Relaxed structures: Pnma NiSi(111) on P21/c Mg3P2O8(011)

3 cells of NiSi(111) on 2 of Mg3P2O8(011), with [1-21] along [100]; the film is strained by +1.0% and −2.3% in the plane and +0.7% along its normal. The learned potential PET-MAD placed the film on the substrate, for up to three pairs of terminations. DFT then relaxed up to 6 Å on each side of the interface, with the rest of the substrate held and the rest of the film rigid, and the same atoms of each slab alone.

The interface (48 Mg, 60 Ni, 128 O, 32 P and 60 Si atoms), relaxed in r2SCAN+rVV10:
328
Lattice="-10.14 0 0 -4.5494 -11.0777 0 0 0 50.4" pbc="T T F"
O -8.549 -7.839 7.108
O -3.479 -7.839 7.108
Mg -10.144 -8.479 8.038
Mg -5.074 -8.479 8.038
O -8.052 -5.512 8.064
O -2.982 -5.512 8.064
P -8.029 -7.021 8.294
P -2.959 -7.021 8.294
O -11.654 -7.433 8.685
O -6.584 -7.433 8.685
O -10.335 -10.202 8.846
O -5.265 -10.202 8.846
Mg -8.708 -4.201 9.214
Mg -3.638 -4.201 9.214
O -9.004 -7.409 9.457
O -3.934 -7.409 9.457
O -10.486 -4.856 9.9
O -5.417 -4.856 9.9
O -7.261 -3.062 9.934
O -2.191 -3.062 9.934
O -9.834 -2.54 9.902
O -4.764 -2.54 9.902
P -10.318 -10.284 10.359
P -5.248 -10.284 10.359
P -10.938 -3.483 10.426
P -5.868 -3.483 10.426
Mg -10.666 -6.909 10.461
Mg -5.596 -6.909 10.461
Mg -8.365 -1.385 10.628
Mg -3.295 -1.385 10.628
O -13.968 -10.673 10.848
O -8.898 -10.673 10.848
O -6.793 -0.234 10.909
O -1.722 -0.234 10.909
O -10.804 -8.958 11.031
O -5.734 -8.958 11.031
O -12.26 -6.251 11.585
O -7.19 -6.251 11.585
Mg -12.502 -9.722 11.797
Mg -7.432 -9.722 11.797
O -10.969 -3.512 11.968
O -5.899 -3.512 11.968
O -9.635 -6.288 12.261
O -4.565 -6.288 12.261
P -8.214 -6.693 12.646
P -3.144 -6.693 12.646
O -8.533 -1.788 12.569
O -3.463 -1.788 12.569
O -13.246 -8.219 12.834
O -8.177 -8.219 12.834
Mg -11.111 -5.251 13.014
Mg -6.041 -5.251 13.014
Mg -10.22 -2.463 13.436
Mg -5.15 -2.463 13.436
O -12.613 -10.597 13.633
O -7.543 -10.597 13.633
P -8.04 -1.041 13.832
P -2.97 -1.041 13.832
O -7.709 -5.989 13.934
O -2.639 -5.989 13.934
O -6.625 -1.449 14.23
O -1.555 -1.449 14.23
O -10.338 -4.163 14.46
O -5.268 -4.163 14.46
Mg -13.376 -9.098 14.624
Mg -8.306 -9.098 14.624
O -9.066 -1.46 14.894
O -3.996 -1.46 14.894
O -9.983 -9.928 15.411
O -4.914 -9.928 15.411
O -9.46 -7.566 15.508
O -4.39 -7.566 15.508
O -11.901 -8.228 15.572
O -6.831 -8.228 15.572
P -10.486 -8.591 16.01
P -5.416 -8.591 16.01
Mg -7.865 -6.416 16.001
Mg -2.795 -6.416 16.001
P -10.315 -4.241 15.992
P -5.245 -4.241 15.992
Mg -5.591 -0.877 16.001
Mg -0.521 -0.877 16.001
O -8.9 -4.605 16.431
O -3.83 -4.605 16.431
O -11.341 -5.266 16.495
O -6.271 -5.266 16.495
O -10.817 -2.904 16.591
O -5.747 -2.904 16.591
O -7.185 -0.294 17.109
O -2.115 -0.294 17.109
Mg -7.425 -3.734 17.379
Mg -2.354 -3.734 17.379
O -10.463 -8.669 17.543
O -5.393 -8.669 17.543
O -9.626 -0.305 17.773
O -4.556 -0.305 17.773
O -8.022 -6.844 18.069
O -2.952 -6.844 18.069
P -8.211 -0.714 18.17
P -3.141 -0.714 18.17
O -8.188 -2.236 18.37
O -3.118 -2.236 18.37
Mg -10.581 -10.369 18.566
Mg -5.511 -10.369 18.566
Mg -9.699 -7.563 18.958
Mg -4.629 -7.563 18.958
O -7.543 -4.619 19.155
O -2.473 -4.619 19.155
P -12.589 -6.141 19.354
P -7.519 -6.141 19.354
O -7.709 -0.011 19.456
O -2.639 -0.011 19.456
O -11.175 -6.549 19.751
O -6.105 -6.549 19.751
O -9.817 -9.263 19.981
O -4.747 -9.263 19.981
Mg -8.306 -3.121 20.145
Mg -3.236 -3.121 20.145
O -8.545 -6.56 20.415
O -3.475 -6.56 20.415
O -9.983 -3.951 20.933
O -4.914 -3.951 20.933
O -9.46 -1.589 21.029
O -4.39 -1.589 21.029
O -6.831 -2.25 21.093
O -1.761 -2.25 21.093
P -9.794 -9.341 21.514
P -4.724 -9.341 21.514
Mg -10.14 -5.977 21.523
Mg -5.07 -5.977 21.523
P -10.486 -2.614 21.532
P -5.416 -2.614 21.532
Mg -7.865 -0.439 21.523
Mg -2.795 -0.439 21.523
O -10.82 -10.366 22.016
O -5.75 -10.366 22.016
O -13.449 -9.705 21.952
O -8.379 -9.705 21.952
O -10.296 -8.004 22.113
O -5.226 -8.004 22.113
O -11.735 -5.395 22.631
O -6.665 -5.395 22.631
Mg -11.974 -8.834 22.9
Mg -6.904 -8.834 22.9
O -10.463 -2.692 23.064
O -5.393 -2.692 23.064
O -9.105 -5.406 23.295
O -4.035 -5.406 23.295
O -8.022 -0.866 23.59
O -2.952 -0.866 23.59
P -7.691 -5.814 23.692
P -2.621 -5.814 23.692
O -12.738 -7.336 23.891
O -7.668 -7.336 23.891
Mg -10.581 -4.392 24.088
Mg -5.511 -4.392 24.088
Mg -9.704 -1.618 24.522
Mg -4.627 -1.624 24.531
O -12.099 -9.718 24.69
O -7.011 -9.706 24.681
P -7.532 -0.167 24.882
P -2.466 -0.152 24.875
O -7.2 -5.065 24.956
O -2.126 -5.067 24.954
O -6.119 -0.592 25.276
O -1.058 -0.59 25.287
O -4.746 -3.363 25.582
O -9.864 -3.332 25.6
Mg -12.85 -8.217 25.713
Mg -7.766 -8.21 25.72
O -8.574 -0.596 25.935
O -3.516 -0.547 25.924
O -9.454 -8.984 26.494
O -4.412 -8.983 26.462
O -11.383 -7.282 26.646
O -8.944 -6.63 26.569
O -3.868 -6.637 26.573
O -6.315 -7.264 26.668
Mg -7.382 -5.475 26.898
Mg -2.304 -5.481 26.887
Mg -9.652 -11.016 27.03
Mg -4.608 -11.029 27.006
P -9.963 -7.651 27.134
P -4.892 -7.653 27.135
P -9.876 -3.387 27.148
P -4.782 -3.413 27.131
O -5.884 -4.382 27.638
O -3.408 -3.875 27.637
O -8.466 -3.81 27.618
O -10.932 -4.402 27.65
O -10.331 -2.045 27.738
O -5.287 -2.049 27.651
O -11.311 -10.424 27.908
O -6.245 -10.279 27.993
Mg -6.974 -2.829 28.473
O -9.951 -7.68 28.648
O -4.852 -7.727 28.65
O -13.699 -10.468 28.74
Mg -1.906 -2.994 28.683
O -2.853 -1.377 28.673
P -7.236 -11.004 28.907
O -8.607 -10.324 28.931
P -12.256 -10.902 28.973
O -7.639 -1.284 29.332
Mg -4.993 -9.399 29.572
Mg -9.885 -9.13 29.854
O -6.45 -10.784 30.283
O -11.693 -10.072 30.266
Si -2.193 -3.1 31.524
Si -7.13 -6.752 31.688
Si -12.071 -10.462 31.901
Si -6.302 -10.899 31.99
Si -3.906 -7.919 32.002
Ni -9.4 -6.605 31.968
Si -9.163 -4.318 31.978
Si -6.721 -3.603 32.049
Ni -4.534 -2.88 32.002
Si -11.64 -7.197 32.053
Si -4.44 -0.626 32.133
Ni -14.304 -10.143 32.178
Ni -11.402 -5.024 32.303
Si -8.498 -8.757 32.438
Ni -6.182 -8.686 32.362
Si -3.59 -4.998 32.419
Ni -6.619 -1.383 32.416
Si -8.998 -1.273 32.382
Ni -10.508 -2.829 33.112
Ni -10.212 -10.216 33.246
Ni -5.245 -6.477 33.153
Ni -2.632 -1.477 33.257
Ni -12.445 -8.863 33.469
Ni -7.557 -5.237 33.466
Si -9.222 -6.808 34.179
Si -4.333 -3.082 34.192
Si -14.122 -10.501 34.312
Ni -6.276 -10.348 34.428
Ni -11.519 -6.656 34.425
Ni -6.636 -3.003 34.432
Si -6.236 -8.078 34.548
Si -11.487 -4.4 34.504
Si -3.659 -7.453 34.615
Si -8.91 -3.787 34.583
Si -6.578 -0.759 34.602
Si -3.959 -0.119 34.618
Ni -8.486 -8.94 34.782
Ni -3.589 -5.212 34.783
Ni -8.829 -1.551 34.77
Si -1.007 -1.453 34.921
Si -10.773 -8.777 34.991
Si -5.882 -5.121 34.976
Ni -7.567 -6.656 35.734
Ni -2.665 -2.958 35.708
Ni -12.43 -10.34 35.752
Ni -4.603 -9.034 36.006
Ni -9.85 -5.349 35.976
Ni -4.946 -1.677 36.004
Si -6.258 -10.626 36.681
Si -11.507 -6.923 36.693
Si -6.609 -3.245 36.695
Ni -8.559 -10.498 36.927
Ni -3.663 -6.806 36.927
Ni -8.906 -3.113 36.927
Si -8.49 -8.268 37.074
Si -5.932 -7.595 37.139
Si -3.594 -4.575 37.074
Si -11.176 -3.903 37.139
Si -8.837 -0.883 37.074
Si -6.279 -0.21 37.139
Ni -10.761 -9.057 37.287
Ni -5.864 -5.365 37.287
Ni -0.968 -1.672 37.287
Si -13.054 -8.939 37.506
Si -8.158 -5.246 37.506
Si -3.261 -1.553 37.506
Ni -4.576 -10.493 38.204
Ni -9.819 -6.8 38.204
Ni -4.923 -3.107 38.204
Ni -6.866 -9.192 38.483
Ni -12.109 -5.499 38.483
Ni -7.213 -1.807 38.483
Si -8.513 -10.75 39.211
Si -3.617 -7.057 39.211
Si -8.86 -3.364 39.211
Ni -10.815 -10.626 39.415
Ni -5.918 -6.933 39.415
Ni -11.162 -3.241 39.415
Si -10.764 -8.377 39.592
Si -8.171 -7.71 39.622
Si -5.867 -4.685 39.592
Si -3.274 -4.017 39.622
Si -0.971 -0.992 39.592
Si -8.518 -0.325 39.622
Ni -13.02 -9.168 39.794
Ni -8.124 -5.475 39.794
Ni -3.227 -1.782 39.794
Si -5.181 -9.091 39.977
Si -10.424 -5.398 39.977
Si -5.528 -1.705 39.977
Ni -6.844 -10.647 40.775
Ni -12.087 -6.954 40.775
Ni -7.191 -3.262 40.775
Ni -9.092 -9.292 40.911
Ni -4.195 -5.6 40.911
Ni -9.439 -1.907 40.911
Si -10.77 -10.914 41.7
Si -5.873 -7.222 41.7
Si -11.117 -3.529 41.7
Ni -13.086 -10.82 41.863
Ni -8.19 -7.127 41.863
Ni -3.293 -3.434 41.863
Ni -5.029 -9.3 42.195
Si -12.93 -8.614 42.192
Si -10.377 -7.852 42.192
Ni -10.273 -5.608 42.195
Si -8.033 -4.921 42.192
Si -5.481 -4.159 42.192
Ni -5.376 -1.915 42.195
Si -3.137 -1.229 42.192
Si -0.584 -0.467 42.192
Si -7.325 -9.13 42.542
Si -2.428 -5.438 42.542
Si -7.672 -1.745 42.542
Ni -8.899 -10.657 42.929
Ni -4.002 -6.964 42.929
Ni -9.246 -3.272 42.929
Ni -11.246 -9.504 43.32
Ni -6.349 -5.811 43.32
Ni -1.453 -2.119 43.32

The strained slab of Pnma NiSi(111) alone (60 Ni and 60 Si atoms), relaxed in r2SCAN+rVV10:
120
Lattice="-10.14 0 0 -4.5494 -11.0777 0 0 0 25.6" pbc="T T F"
Si -12.047 -10.454 6.999
Si -7.151 -6.761 6.998
Si -2.255 -3.069 6.999
Si -3.893 -7.959 7.236
Si -9.137 -4.267 7.236
Si -4.24 -0.574 7.236
Si -6.359 -10.903 7.312
Ni -14.284 -10.23 7.266
Si -11.603 -7.21 7.312
Ni -9.387 -6.538 7.266
Si -6.707 -3.518 7.312
Ni -4.491 -2.845 7.266
Ni -6.17 -8.7 7.549
Ni -11.414 -5.008 7.549
Ni -6.517 -1.315 7.549
Si -8.519 -8.716 7.67
Si -3.622 -5.024 7.67
Si -8.866 -1.331 7.67
Ni -10.142 -10.194 8.388
Ni -5.245 -6.502 8.389
Ni -10.489 -2.809 8.388
Ni -12.431 -8.889 8.702
Ni -7.534 -5.196 8.702
Ni -2.638 -1.503 8.702
Si -14.112 -10.482 9.453
Si -9.215 -6.789 9.453
Si -4.319 -3.097 9.453
Ni -6.272 -10.339 9.672
Ni -11.516 -6.647 9.672
Ni -6.62 -2.954 9.672
Si -6.234 -8.086 9.763
Si -3.643 -7.46 9.849
Si -11.478 -4.393 9.763
Si -8.887 -3.768 9.849
Si -6.581 -0.7 9.763
Si -3.99 -0.075 9.849
Ni -8.481 -8.916 10.044
Ni -3.584 -5.224 10.044
Ni -8.828 -1.531 10.044
Si -10.764 -8.796 10.213
Si -5.868 -5.103 10.213
Si -0.971 -1.411 10.213
Ni -12.439 -10.335 10.975
Ni -7.542 -6.643 10.975
Ni -2.646 -2.95 10.975
Ni -4.592 -9.031 11.224
Ni -9.836 -5.338 11.224
Ni -4.939 -1.646 11.224
Si -6.252 -10.606 11.936
Si -11.496 -6.913 11.936
Si -6.599 -3.221 11.936
Ni -8.55 -10.485 12.169
Ni -3.654 -6.792 12.169
Ni -8.897 -3.099 12.169
Si -8.481 -8.254 12.316
Si -3.584 -4.561 12.316
Si -8.828 -0.869 12.316
Si -5.923 -7.582 12.382
Si -11.166 -3.889 12.382
Si -6.27 -0.196 12.382
Ni -10.751 -9.043 12.529
Ni -5.855 -5.351 12.529
Ni -0.959 -1.658 12.529
Si -13.045 -8.925 12.748
Si -8.148 -5.232 12.748
Si -3.252 -1.54 12.748
Ni -4.566 -10.479 13.447
Ni -9.81 -6.786 13.447
Ni -4.913 -3.094 13.447
Ni -6.856 -9.178 13.726
Ni -12.1 -5.485 13.726
Ni -7.203 -1.793 13.726
Si -8.504 -10.736 14.453
Si -3.607 -7.043 14.453
Si -8.851 -3.351 14.453
Ni -10.805 -10.612 14.657
Ni -5.909 -6.92 14.657
Ni -11.152 -3.227 14.657
Si -10.754 -8.363 14.834
Si -5.858 -4.671 14.834
Si -0.961 -0.978 14.834
Si -8.161 -7.696 14.864
Si -3.264 -4.003 14.864
Si -8.508 -0.311 14.864
Ni -13.011 -9.154 15.037
Ni -8.114 -5.461 15.037
Ni -3.218 -1.768 15.037
Si -5.171 -9.077 15.219
Si -10.415 -5.384 15.219
Si -5.519 -1.692 15.219
Ni -6.834 -10.633 16.017
Ni -12.078 -6.94 16.017
Ni -7.181 -3.248 16.017
Ni -9.082 -9.278 16.153
Ni -4.186 -5.586 16.153
Ni -9.429 -1.893 16.153
Si -10.76 -10.9 16.942
Si -5.864 -7.208 16.942
Si -11.108 -3.515 16.942
Ni -13.077 -10.806 17.106
Ni -8.181 -7.113 17.106
Ni -3.284 -3.421 17.106
Ni -5.019 -9.287 17.437
Si -12.92 -8.6 17.435
Si -10.368 -7.838 17.435
Ni -10.263 -5.594 17.437
Si -8.024 -4.907 17.435
Si -5.471 -4.145 17.435
Ni -5.367 -1.901 17.437
Si -3.127 -1.215 17.435
Si -0.575 -0.453 17.435
Si -7.315 -9.116 17.785
Si -2.419 -5.424 17.785
Si -7.662 -1.731 17.785
Ni -8.889 -10.643 18.171
Ni -3.993 -6.95 18.171
Ni -9.236 -3.258 18.171
Ni -11.236 -9.49 18.562
Ni -6.34 -5.797 18.562
Ni -1.444 -2.105 18.562
